Relaxed point defects in Mn3Ga2Si3O12 (Ia-3d)

Each is one defect in a periodic cell, named by the atoms that it adds and removes. Nearby atoms may have rearranged, and its site needn't be the most stable one. Unless it was free, the lattice is the bulk crystal's, which may come from another functional.

One O vacancy (Ga8Mn12O47Si12), relaxed in r2SCAN+U:
79
Lattice="5.8764 5.8764 -5.8764 5.8764 5.8764 5.8764 5.8764 -5.8764 5.8764" pbc="T T T"
O 6.988 3.537 -3.372
Mn 7.34 5.836 -2.937
Ga 8.863 8.694 -2.643
O 9.256 4.741 -2.334
O 5.444 5.264 -1.817
Mn 5.862 2.945 -1.452
O 8.205 2.53 -1.112
O 3.53 3.347 -1.101
O 7.691 6.272 -0.621
O 11.195 4.061 -0.43
Si 8.841 7.411 -0.195
Ga 5.869 0.002 0.008
Si 8.82 1.485 -0.005
Mn 8.842 4.441 -0.005
Ga 5.881 5.872 0
Mn 2.948 1.494 0.078
O 11.134 9.887 0.363
O 5.271 1.817 0.455
O 6.437 4.048 0.454
O 9.943 6.354 0.486
O 1.811 -0.436 0.593
O 7.706 0.43 0.594
O 9.434 2.532 1.093
Si 5.864 2.929 1.506
Mn 11.87 2.988 1.469
Si 11.756 8.807 1.453
O 5.466 -0.61 1.828
O 11.345 0.558 1.818
O 12.176 5.291 1.833
O 9.238 -1.118 2.339
O 8.417 4.777 2.312
O 3.352 1.086 2.362
O 7.025 2.346 2.513
O 10.654 8.213 2.514
O 4.775 3.482 2.621
Si 4.421 -0.019 2.944
Mn 7.358 0.001 2.944
Si 10.291 -0.008 2.936
Ga 8.854 2.944 2.902
Si 7.367 5.895 2.904
Mn 10.291 5.899 2.931
Ga 8.829 8.81 2.913
Ga 14.692 8.798 2.944
Si 13.23 5.85 2.968
O 7.002 -2.36 3.327
O 12.835 2.329 3.369
O 10.642 3.555 3.354
O 9.246 1.116 3.517
O 8.419 7.004 3.486
O 14.27 4.735 3.6
O 5.476 0.619 4.032
O 6.325 5.297 4.03
O 12.171 6.464 4.065
Si 5.893 -2.941 4.399
Si 11.726 2.936 4.415
Mn 6.061 2.995 4.406
O 8.242 3.368 4.743
O 7.722 -0.425 5.293
O 9.919 5.475 5.296
O 15.806 6.3 5.28
O 6.491 -4.051 5.451
O 11.129 1.818 5.457
O 12.316 4.047 5.469
Si 8.818 -1.492 5.913
Ga 5.892 0.015 5.862
Mn 8.843 1.451 5.876
Si 8.817 4.411 5.878
Mn 14.666 4.451 5.903
O 6.518 1.831 6.29
O 9.939 -0.436 6.504
O 14.183 2.576 6.867
O 8.243 -2.524 7.045
O 9.401 3.349 6.988
Mn 11.742 2.934 7.343
O 12.189 0.627 7.682
O 8.41 1.083 8.252
Mn 10.286 -0.042 8.802
O 10.645 2.34 9.239
Ga 11.752 0.01 11.741
